Relaxed surfaces of Ba2BiNbO6 (Cmc21)

Miller indices refer to the conventional cell with roughly a = 10.3 Å, b = 13.2 Å, c = 6.0 Å. A slab's termination, or an adsorbate's site, needn't be the most stable one. Unless it was free, the lattice is the bulk crystal's, which may come from another functional.

A (130) slab (12 Ba, 6 Bi, 6 Nb and 36 O atoms), relaxed in r2SCAN:
60
Lattice="5.949 0 0 0 16.6083 0 0 0 26.9" pbc="T T F"
Ba 4.51 16.56 7.972
O 5.243 5.039 8.059
O 3.001 14.409 8.166
Bi 4.464 8.961 8.642
O 5.414 2.068 8.868
O 0.129 10.449 8.911
O 0.09 14.954 9.116
O 2.765 3.671 9.174
Nb 4.618 3.746 9.162
Ba 1.36 5.886 9.431
O 3.215 10.533 9.373
Nb 1.917 14.966 9.535
Ba 4.637 12.618 9.561
O 2.575 0.086 9.74
O 2.803 7.962 9.872
O 5.794 8.003 10.028
Bi 1.467 9.652 10.373
Ba 1.4 2.203 10.835
O 5.34 4.222 10.813
O 2.37 13.917 10.973
O 2.303 5.008 12.047
Ba 4.322 7.135 11.986
O 5.324 12.177 12.008
Bi 4.261 16.196 12.588
O 5.815 1.185 12.826
O 2.837 1.23 12.915
O 5.29 9.302 13.078
O 2.741 10.972 13.218
Nb 4.59 11.001 13.239
Ba 1.421 13.245 13.379
Ba 4.396 3.364 13.521
Nb 1.615 5.607 13.661
O 5.715 5.636 13.682
O 2.315 7.307 13.822
O 5.811 15.378 13.985
O 2.841 15.424 14.074
Bi 1.287 0.412 14.312
O 2.35 4.431 14.892
Ba 1.347 9.474 14.914
O 5.278 11.6 14.853
O 5.344 2.691 15.927
O 2.366 12.386 16.087
Ba 4.374 14.405 16.065
Bi 4.442 6.956 16.527
O 2.819 8.605 16.872
O 5.777 8.646 17.028
O 5.549 16.522 17.16
Ba 1.662 3.99 17.339
Nb 4.892 1.643 17.365
O 0.24 6.075 17.527
Ba 4.334 10.722 17.469
Nb 1.644 12.862 17.738
O 5.739 12.937 17.726
O 3.064 1.655 17.784
O 3.103 6.159 17.989
O 2.44 14.54 18.032
Bi 1.489 7.647 18.258
O 0.026 2.2 18.734
O 2.269 11.569 18.841
Ba 1.536 0.049 18.928

A (010) slab (8 Ba, 4 Bi, 4 Nb and 24 O atoms), relaxed in r2SCAN:
40
Lattice="5.949 0 0 0 10.1901 0 0 0 28.7412" pbc="T T F"
O 5.384 3.542 8.172
O 5.384 6.649 8.172
Nb 4.677 5.095 8.825
O 2.809 5.095 8.889
Ba 1.422 3.117 9.695
Ba 1.422 7.073 9.695
Bi 4.404 0 10.183
O 5.448 5.095 10.555
O 2.929 1.347 11.121
O 5.9 1.338 11.083
O 2.929 8.843 11.121
O 5.9 8.852 11.083
O 2.393 5.095 11.938
Bi 1.41 0 12.098
Ba 4.462 3.112 12.531
Ba 4.462 7.078 12.531
Nb 1.742 5.095 13.668
O 5.836 5.095 13.767
O 5.488 1.51 14.333
O 5.488 8.68 14.333
O 2.514 3.585 14.409
O 2.514 6.605 14.409
O 2.862 0 14.975
Nb 4.716 0 15.073
Ba 1.488 1.983 16.21
Ba 1.488 8.207 16.21
Bi 4.385 5.095 16.643
O 5.367 0 16.803
O 5.903 3.748 17.62
O 5.903 6.442 17.62
O 2.926 3.757 17.658
O 2.926 6.434 17.658
O 2.474 0 18.186
Bi 1.429 5.095 18.559
Ba 4.396 1.978 19.046
Ba 4.396 8.212 19.046
Nb 1.703 0 19.916
O 5.784 0 19.852
O 2.41 1.554 20.57
O 2.41 8.637 20.57

A (110) slab (8 Ba, 4 Bi, 4 Nb and 24 O atoms), relaxed in r2SCAN with the first 18 atoms held:
40
Lattice="5.949 0 0 0 8.2557 0 0 0 30.935" pbc="T T F"
O 5.449 3.509 12.289
O 5.877 7.36 12.472
O 2.902 7.485 12.57
Ba 1.487 5.246 12.994
O 2.858 3.13 13.914
Nb 4.709 3.178 13.951
O 5.449 1.643 14.668
Ba 4.462 7.482 14.748
O 5.384 4.537 15.017
O 2.409 5.686 15.918
Ba 1.487 2.741 16.187
O 2.475 0.324 16.267
Nb 1.735 7.045 16.984
O 5.832 7.092 17.021
Ba 4.462 4.977 17.941
O 5.877 2.738 18.365
O 2.902 2.863 18.463
O 2.475 6.714 18.646
O 2.192 6.563 8.091
Ba 1.516 0.722 8.288
O 2.136 3.363 8.31
Nb 1.687 5.045 9.02
O 5.851 5.13 9.418
Ba 4.39 3.081 10.009
O 5.875 0.726 10.262
O 2.897 0.808 10.384
O 2.636 5.01 10.633
Bi 4.331 7.386 10.847
Bi 1.354 0.725 12.009
Bi 4.328 1.242 18.926
Bi 1.357 2.837 20.088
O 5.61 5.212 20.302
O 5.871 1.159 20.551
O 2.9 1.241 20.673
Ba 1.416 7.142 20.926
O 2.877 5.093 21.517
Nb 4.661 5.177 21.915
Ba 4.491 1.244 22.647
O 5.111 6.86 22.625
O 5.167 3.66 22.844

A (221) slab (16 Ba, 8 Bi, 8 Nb and 48 O atoms), relaxed in r2SCAN with the first 32 atoms held:
80
Lattice="8.2557 0 0 1.9668 14.3475 0 0 0 29.4838" pbc="T T F"
Ba 7.482 3.072 12.344
Nb 7.045 6.993 12.29
O 4.537 3.987 12.636
Ba 2.741 6.343 12.812
Bi 2.728 13.343 12.843
O 1.643 3.846 12.962
Ba 4.977 9.79 13.02
Nb 3.178 2.832 13.143
O 7.485 0.561 13.278
O 8.58 7.206 13.298
O 2.738 11.2 13.459
O 5.686 6.957 13.551
O 7.092 10.412 14.549
O 6.714 13.469 14.65
O 3.509 2.517 14.935
O 7.36 2.973 15.022
O 2.863 13.721 15.04
Bi 7.494 0.795 15.496
Ba 5.246 4.558 15.461
O 3.13 6.209 15.464
Nb 7.045 11.926 15.615
Ba 7.482 8.005 15.669
O 4.537 8.92 15.96
Ba 2.741 11.276 16.137
Bi 0.761 3.929 16.168
Ba 3.01 0.376 16.345
O 1.643 8.779 16.286
Nb 3.178 7.765 16.467
O 7.485 5.494 16.603
O 8.58 12.139 16.623
O 0.771 1.786 16.784
O 5.686 11.89 16.876
O 7.45 0.629 7.929
O 7.047 3.781 8.177
O 2.823 3.878 8.634
O 1.113 7.226 8.599
O 5.592 10.611 8.722
Ba 7.297 8.774 8.865
Nb 7.263 2.133 8.96
Ba 9.459 12.672 8.971
Bi 1.359 5.13 9.348
O 3.774 13.107 9.307
Ba 2.821 1.344 9.414
Bi 2.698 8.397 9.505
O 6.723 13.348 9.48
Ba 5.038 4.63 9.698
Nb 5.329 12.152 9.703
O 9.407 9.958 9.782
O 5.787 2.088 10.131
O 0.477 2.261 10.107
O 2.977 6.281 10.262
O 7.101 5.509 11.186
O 6.699 8.512 11.28
O 5.41 11.859 11.532
O 2.822 8.843 11.63
O 9.373 12.394 11.581
O 3.169 1.317 12.053
Bi 9.463 10.276 12.125
Ba 7.185 13.94 12.165
O 4.752 3.883 17.923
O 3.388 13.659 18.088
O 4.937 0.753 18.164
O 3.542 7.401 18.241
O 7.255 7.856 18.184
O 0.766 4.197 18.37
Bi 7.414 5.656 18.791
Ba 5.288 9.676 18.813
O 2.833 10.837 18.763
Nb 4.899 2.39 19.051
Bi 8.965 8.759 19.119
Ba 0.608 1.613 19.444
Ba 7.632 12.719 19.37
Ba 2.858 5.188 19.5
Nb 3.311 12.49 19.498
O 7.632 10.182 19.761
O 8.976 6.655 19.879
O 6.473 2.539 19.979
O 3.303 2.595 20
O 5.04 12.183 20.113
O 1.966 13.328 20.467
